Relaxed structures: Pbam PbZrO3(001) on C2/c Li3TaO4(001)

1 cell of PbZrO3(001) on 2 of Li3TaO4(001), with [100] along [1-10]; the film is strained by +1.6% and +1.1% in the plane and −0.7% along its normal. The learned potential PET-MAD placed the film on the substrate, for up to three pairs of terminations. DFT then relaxed up to 6 Å on each side of the interface, with the rest of the substrate held and the rest of the film rigid, and the same atoms of each slab alone.

The interface (Li60O152Pb24Ta20Zr24), relaxed in r2SCAN+rVV10:
280
Lattice="5.9714 0 0 -0.0396 11.9427 0 0 0 57.6" pbc="T T F"
O 3.631 5.465 7.001
O 3.611 11.436 7.001
O 0.967 1.978 7.077
O 0.948 7.949 7.077
Li 5.227 0.831 7.207
Li 5.207 6.803 7.207
Li 2.076 3.593 7.296
Li 5.08 4.143 7.307
Li 2.057 9.565 7.296
Li 5.06 10.114 7.307
O 0.797 5.197 7.44
O 0.778 11.169 7.44
Ta 2.146 0.547 7.497
O 3.642 2.212 7.517
Ta 2.126 6.519 7.497
O 3.622 8.183 7.517
Li 0.748 2.277 9.329
Li 0.728 8.248 9.329
O 2.333 0.769 9.38
Ta 3.948 2.307 9.413
O 5.16 3.726 9.376
O 2.314 6.741 9.38
Ta 3.929 8.278 9.413
O 5.14 9.697 9.376
O 5.179 0.869 9.497
O 2.318 3.642 9.545
Li 0.451 5.229 9.451
O 5.159 6.841 9.497
O 2.298 9.614 9.545
Li 0.431 11.2 9.451
Li 3.829 5.285 9.623
Li 3.81 11.256 9.623
Li 2.15 0.758 11.449
O 3.622 2.334 11.409
Li 2.13 6.729 11.449
O 3.602 8.306 11.409
Li 5.468 0.767 11.501
Ta 2.029 3.725 11.506
O 0.794 5.15 11.454
Li 5.449 6.738 11.501
Ta 2.009 9.696 11.506
O 0.774 11.122 11.454
O 0.797 2.309 11.571
Li 5.204 3.742 11.619
O 3.643 5.137 11.61
O 0.777 8.28 11.571
Li 5.184 9.714 11.619
O 3.623 11.109 11.61
O 5.162 0.693 13.514
Li 3.721 2.259 13.467
O 2.324 3.819 13.471
O 5.142 6.665 13.514
Li 3.701 8.23 13.467
O 2.305 9.79 13.471
O 2.313 0.696 13.617
Li 0.752 1.988 13.562
Ta 3.718 5.433 13.57
O 2.294 6.667 13.617
Li 0.732 7.959 13.562
Ta 3.698 11.404 13.57
O 5.136 3.837 13.66
Li 0.727 5.316 13.65
O 5.117 9.809 13.66
Li 0.707 11.287 13.65
Li 2.236 3.648 15.54
O 3.798 5.127 15.53
Li 2.216 9.62 15.54
O 3.778 11.098 15.53
Li 2.231 1.005 15.628
O 0.669 2.297 15.573
Ta 5.217 3.532 15.62
Li 2.211 6.977 15.628
O 0.65 8.268 15.573
Ta 5.197 9.503 15.62
Li 5.233 0.734 15.724
O 3.792 2.3 15.677
O 0.639 5.145 15.719
Li 5.213 6.706 15.724
O 3.773 8.271 15.677
O 0.619 11.117 15.719
O 2.183 0.684 17.629
O 5.298 3.829 17.586
Li 3.733 5.22 17.582
O 2.163 6.656 17.629
O 5.278 9.8 17.586
Li 3.713 11.191 17.582
Li 3.472 2.25 17.677
O 2.175 3.807 17.732
Ta 0.935 5.227 17.685
Li 3.452 8.221 17.677
O 2.155 9.779 17.732
Ta 0.916 11.199 17.685
O 5.327 0.669 17.775
Li 0.829 2.236 17.765
O 5.307 6.641 17.775
Li 0.809 8.208 17.765
O 0.63 5.307 19.646
O 0.61 11.278 19.646
Ta 5.021 0.749 19.736
O 3.781 2.169 19.689
Li 2.484 3.726 19.744
Li 5.127 3.74 19.656
Ta 5.001 6.72 19.736
O 3.761 8.14 19.689
Li 2.465 9.697 19.744
Li 5.108 9.711 19.656
Li 2.223 0.756 19.839
O 0.658 2.147 19.835
O 3.774 5.292 19.792
Li 2.204 6.727 19.839
O 0.638 8.119 19.835
O 3.754 11.263 19.792
O 5.311 0.829 21.7
Li 0.728 5.245 21.711
O 5.296 6.8 21.702
Li 0.702 11.212 21.702
Ta 0.741 2.444 21.798
O 2.161 3.68 21.754
O 5.289 3.678 21.845
Li 3.727 4.988 21.798
Ta 0.723 8.413 21.799
O 2.142 9.65 21.752
O 5.268 9.645 21.846
Li 3.706 10.953 21.798
O 2.152 0.856 21.885
Li 3.721 2.318 21.876
O 2.143 6.834 21.895
Li 3.705 8.293 21.878
Li 5.209 0.663 23.742
O 0.812 2.14 23.756
Li 5.193 3.987 23.841
O 3.639 5.296 23.807
Li 5.206 6.646 23.769
O 0.798 8.118 23.763
Li 5.173 9.93 23.848
O 3.606 11.254 23.809
Ta 2.214 0.545 23.862
Li 2.225 3.731 23.886
O 0.799 5.287 23.925
Ta 2.216 6.532 23.873
Li 2.202 9.694 23.894
O 0.76 11.248 23.917
O 3.646 2.155 23.952
O 3.635 8.143 23.983
O 2.308 0.849 25.778
O 5.143 3.662 25.788
O 2.307 6.835 25.797
O 5.133 9.642 25.811
Ta 3.842 2.343 25.912
Li 0.59 5.036 25.896
Li 0.511 11.095 25.926
Li 0.778 2.236 25.979
Li 3.702 5.257 26.044
Li 0.774 8.177 25.992
Ta 3.839 8.321 25.956
Li 3.715 11.225 25.966
O 5.109 0.813 26.125
O 2.335 3.656 26.098
O 5.121 6.804 26.138
O 2.329 9.642 26.145
O 3.715 2.23 27.923
O 3.737 8.23 27.968
O 0.725 2.255 28.111
Zr 2.207 3.717 28.249
O 0.814 8.121 28.222
Zr 2.082 9.792 28.236
O 0.633 11.16 28.211
Zr 5.339 0.784 28.254
O 0.724 5.18 28.343
O 3.638 5.293 28.277
Zr 5.282 6.624 28.256
O 3.691 11.175 28.476
Pb 2.316 6.792 29.824
Pb 4.865 9.716 30.051
O 4.971 7.031 30.225
O 2.468 9.317 30.231
O 5.021 1.104 30.261
O 2.169 3.397 30.257
Pb 2.597 0.791 30.377
Pb 5.521 3.7 30.43
O 0.761 5.231 31.911
O 3.764 11.152 31.902
O 0.818 11.25 32.096
O 3.849 5.125 32.161
Zr 5.325 0.66 32.288
Zr 2.324 3.824 32.281
Zr 5.21 6.722 32.257
Zr 2.19 9.676 32.278
O 0.487 2.406 32.432
O 3.472 2.057 32.471
O 0.85 8.142 32.53
O 3.848 8.276 32.608
O 4.926 0.415 34.308
Pb 2.535 0.827 34.308
Pb 5.514 3.651 34.309
O 1.934 4.065 34.31
O 5.512 6.381 34.309
Pb 1.935 6.8 34.31
Pb 4.91 9.621 34.307
O 2.518 10.036 34.309
O 3.562 2.122 36.095
O 0.576 2.355 36.091
O 0.898 8.093 36.088
O 3.882 8.325 36.092
Zr 5.306 0.73 36.344
Zr 2.31 3.744 36.344
Zr 5.136 6.707 36.344
Zr 2.14 9.718 36.345
O 3.723 5.226 36.523
O 0.713 11.192 36.514
O 0.739 5.225 36.712
O 3.699 11.198 36.715
Pb 2.583 0.722 38.374
O 5.061 1.103 38.375
O 2.064 3.373 38.375
Pb 5.554 3.764 38.374
Pb 1.893 6.68 38.375
O 5.384 7.079 38.375
O 2.383 9.342 38.375
Pb 4.864 9.734 38.377
O 0.737 5.223 40.038
O 3.7 11.198 40.037
O 3.721 5.227 40.231
O 0.711 11.19 40.233
Zr 5.306 0.731 40.406
Zr 2.31 3.743 40.406
Zr 5.137 6.706 40.406
Zr 2.138 9.718 40.405
O 3.566 2.126 40.655
O 0.58 2.351 40.662
O 0.897 8.094 40.663
O 3.882 8.325 40.657
O 4.926 0.415 42.441
Pb 2.535 0.827 42.441
Pb 5.514 3.651 42.442
O 1.934 4.065 42.442
O 5.512 6.381 42.442
Pb 1.935 6.8 42.443
Pb 4.91 9.621 42.44
O 2.518 10.036 42.441
O 3.562 2.122 44.228
O 0.576 2.355 44.223
O 0.898 8.093 44.221
O 3.882 8.325 44.224
Zr 5.306 0.73 44.477
Zr 2.31 3.744 44.476
Zr 5.136 6.707 44.477
Zr 2.14 9.718 44.477
O 0.713 11.192 44.647
O 3.723 5.226 44.655
O 0.739 5.225 44.845
O 3.699 11.198 44.847
Pb 2.601 0.721 46.49
O 5.072 1.101 46.512
O 2.076 3.374 46.513
Pb 5.571 3.775 46.488
Pb 1.871 6.68 46.501
O 5.376 7.078 46.513
O 2.373 9.337 46.511
Pb 4.839 9.74 46.502
O 0.725 5.213 48.046
O 3.687 11.203 48.046
O 3.719 5.23 48.498
O 0.701 11.179 48.504
Zr 5.283 0.752 48.563
Zr 2.287 3.723 48.563
Zr 5.157 6.728 48.564
Zr 2.155 9.697 48.562
O 3.451 2.031 48.825
O 0.467 2.441 48.834
O 1.029 7.982 48.825
O 4.013 8.434 48.822
O 4.798 0.211 50.505
O 1.8 4.27 50.506
O 5.639 6.192 50.508
O 2.639 10.225 50.507
Pb 2.604 0.606 50.585
Pb 5.578 3.87 50.583
Pb 1.86 6.587 50.603
Pb 4.836 9.837 50.596
